Relaxed surfaces of LiFeO2 (Fd-3m)

Miller indices refer to the conventional cell with roughly a = 8.3 Å. A slab's termination, or an adsorbate's site, needn't be the most stable one. Unless it was free, the lattice is the bulk crystal's, which may come from another functional.

A (100) slab (12 Fe, 12 Li and 24 O atoms, net moment 59.8 μB), relaxed in r2SCAN:
48
Lattice="5.8988 0 0 0 5.8988 0 0 0 24.6671" pbc="T T F"
O 4.424 1.349 7.071
O 4.424 4.55 7.071
Fe 3.012 0 7.213
Fe 5.836 0 7.213
O 1.475 1.355 7.17
Li 3.064 2.949 7.154
Li 5.785 2.949 7.154
O 1.475 4.544 7.17
O 0.062 0 9.187
O 2.887 0 9.187
Fe 1.475 1.492 9.181
Li 4.424 1.47 9.236
O 0.064 2.949 9.246
O 2.885 2.949 9.246
Fe 1.475 4.407 9.181
Li 4.424 4.428 9.236
O 1.475 1.546 11.234
O 1.475 4.353 11.234
Li 0.011 0 11.293
Li 2.939 0 11.293
O 4.424 1.546 11.341
Fe 0.005 2.949 11.296
Fe 2.944 2.949 11.296
O 4.424 4.353 11.341
O 3.021 2.949 13.326
O 5.827 2.949 13.326
O 3.021 0 13.433
O 5.828 0 13.433
Li 1.475 1.464 13.374
Fe 4.424 1.47 13.371
Li 1.475 4.435 13.374
Fe 4.424 4.429 13.371
O 4.424 1.411 15.421
Li 0.004 2.949 15.431
Li 2.945 2.949 15.431
O 4.424 4.488 15.421
Fe 2.967 0 15.486
Fe 5.881 0 15.486
O 1.475 1.412 15.48
O 1.475 4.486 15.48
O 0.12 0 17.497
O 2.83 0 17.497
Fe 1.475 1.537 17.454
Li 4.424 1.589 17.514
Li 4.424 4.31 17.514
Fe 1.475 4.362 17.454
O 0.126 2.949 17.596
O 2.824 2.949 17.596
